Relaxed crystal structures

LaCuP (P63/mmc), relaxed in r2SCAN+rVV10:
{"group": "P6_3/mmc", "cell": {"a": 4.009, "c": 8.537}, "sites": [["La", "2a", 0, 0, 0], ["Cu", "2d", "1/3", "2/3", 0.75], ["P", "2c", "1/3", "2/3", 0.25]]}

Ba2CuP2 (C2/m), relaxed in r2SCAN+rVV10:
{"group": "C2/m", "cell": {"a": 10.904, "b": 4.787, "c": 5.668, "beta": 93.12}, "sites": [["Ba", "4i", 0.6433, 0, 0.7364], ["Cu", "2a", 0, 0, 0], ["P", "4i", 0.0752, 0, 0.3616]]}

BaCuP (P-6m2), relaxed in r2SCAN+rVV10:
{"group": "P-6m2", "cell": {"a": 4.157, "c": 4.588}, "sites": [["Ba", "1a", 0, 0, 0], ["Cu", "1d", "1/3", "2/3", 0.5], ["P", "1f", "2/3", "1/3", 0.5]]}

BaCuP (P63/mmc), relaxed in r2SCAN+rVV10:
{"group": "P6_3/mmc", "cell": {"a": 4.163, "c": 18.345}, "sites": [["Ba", "2a", 0, 0, 0], ["Ba", "2b", 0, 0, 0.25], ["Cu", "4f", "1/3", "2/3", 0.1248], ["P", "4f", "1/3", "2/3", 0.6249]]}

BaCuP (I41md), relaxed in r2SCAN+rVV10:
{"group": "I4_1md", "cell": {"a": 4.352, "c": 14.457}, "sites": [["Ba", "4a", 0, 0, 0], ["Cu", "4a", 0, 0, 0.585], ["P", "4a", 0, 0, 0.4185]]}

RaCuP (P63/mmc), relaxed in r2SCAN+rVV10:
{"group": "P6_3/mmc", "cell": {"a": 4.216, "c": 9.521}, "sites": [["Ra", "2a", 0, 0, 0], ["Cu", "2d", "1/3", "2/3", 0.75], ["P", "2c", "1/3", "2/3", 0.25]]}

RaCuP (P63/mmc), relaxed in r2SCAN+rVV10:
{"group": "P6_3/mmc", "cell": {"a": 4.217, "c": 18.996}, "sites": [["Ra", "2a", 0, 0, 0], ["Ra", "2b", 0, 0, 0.25], ["Cu", "4f", "1/3", "2/3", 0.1249], ["P", "4f", "1/3", "2/3", 0.6251]]}

CaCu2P2 (I4/mmm), relaxed in r2SCAN+rVV10:
{"group": "I4/mmm", "cell": {"a": 3.983, "c": 9.682}, "sites": [["Ca", "2a", 0, 0, 0], ["Cu", "4d", 0, 0.5, 0.25], ["P", "4e", 0, 0, 0.3812]]}
